Relaxed surfaces of Al7Te10 (R32)

Miller indices refer to the conventional cell with roughly a = 14.7 Å, c = 18.1 Å. A slab's termination, or an adsorbate's site, needn't be the most stable one. Unless it was free, the lattice is the bulk crystal's, which may come from another functional.

A (12-32) slab (42 Al and 60 Te atoms), relaxed in r2SCAN+rVV10 with the first 51 atoms held:
102
Lattice="14.6408 0 0 0.1431 17.7841 0 0 0 28.6618" pbc="T T F"
Te 6.139 14.811 11.329
Te 12.787 3.963 11.441
Al 3.749 6.338 11.939
Te 12.191 7.874 11.896
Te 14.712 10.955 11.863
Al 3.714 15.273 11.999
Te 8.814 5.092 12.064
Al 0.667 4.376 12.219
Al 0.74 13.398 12.22
Te 10.443 11.851 12.297
Te 3.283 0.08 12.476
Te 7.32 1.002 12.616
Te 1.324 6.819 12.596
Te 4.767 3.98 12.66
Al 13.724 17.356 12.726
Al 9.406 17.111 12.844
Te 5.593 7.872 13.113
Te 13.29 14.744 13.135
Al 4.037 11.623 13.307
Te 11.358 0.832 13.534
Al 10.482 6.6 13.505
Al 6.723 5.513 13.637
Al 6.797 14.363 13.76
Al 1.06 0.428 13.931
Te 2.697 13.815 13.989
Al 5.378 0.237 14.124
Te 6.523 11.777 14.269
Te 9.191 8.76 14.362
Te 9.317 14.962 14.406
Te 0.94 3.044 14.494
Te 2.593 9.91 14.761
Al 3.426 3.902 14.955
Te 11.661 4.931 15.072
Al 4.302 7.971 15.435
Te 13.46 8.902 15.527
Te 5.61 15.838 15.639
Al 11.07 0.43 16.137
Te 4.87 1.966 16.095
Te 7.392 5.046 16.061
Al 11.035 9.364 16.197
Te 1.637 16.967 16.263
Al 8.061 7.489 16.418
Al 8.13 16.251 16.418
Te 3.123 5.943 16.496
Te 10.746 11.955 16.674
Te 8.645 0.91 16.794
Te 0.143 12.878 16.815
Al 6.403 11.447 16.925
Te 12.23 15.855 16.859
Al 2.086 11.202 17.042
Te 5.97 8.836 17.333
Te 13.25 2.872 7.188
Te 1.294 11.009 7.834
Te 10.635 6.055 8.341
Te 14.612 6.998 8.314
Te 11.855 9.901 8.355
Al 11.314 3.558 8.659
Te 12.911 13.839 8.936
Al 13.792 11.41 9.217
Te 4.203 6.675 9.439
Te 9.56 1.928 9.507
Al 14.113 2.538 9.575
Al 1.774 6.079 9.78
Al 11.162 0.031 9.914
Al 12.79 6.263 9.899
Te 13.88 17.697 10.036
Te 1.907 3.321 10.129
Al 2.145 11.651 10.122
Te 8.077 9.039 10.19
Te 1.979 14.47 10.156
Al 10.323 10.282 10.301
Al 9.669 7.128 10.584
Te 9.897 15.779 10.583
Te 4.412 10.823 10.928
Al 11.72 13.822 11.164
Te 12.95 1.996 17.29
Al 11.377 5.658 17.526
Al 2.975 0.887 17.721
Al 14.168 17.4 17.72
Te 4.195 12.627 17.822
Al 8.509 12.591 17.778
Al 14.056 8.384 17.974
Te 10.016 7.901 18.188
Al 12.802 12.271 18.411
Te 13.771 5.893 18.604
Te 1.968 9.041 18.638
Te 2.04 3.116 18.664
Te 8.457 15.014 18.77
Te 9.998 4.146 19.217
Al 11.061 15.668 19.224
Al 11.654 2.202 19.659
Te 3.31 16.92 19.686
Te 12.878 9.969 19.818
Al 0.316 1.99 20.08
Al 0.679 10.809 20.074
Te 0.537 17.103 20.194
Al 4.148 11.174 20.392
Te 12.185 13.723 20.435
Te 11.439 17.681 20.775
Al 11.978 5.793 20.931
Te 1.83 12.561 21.315
Te 13.274 3.147 21.572
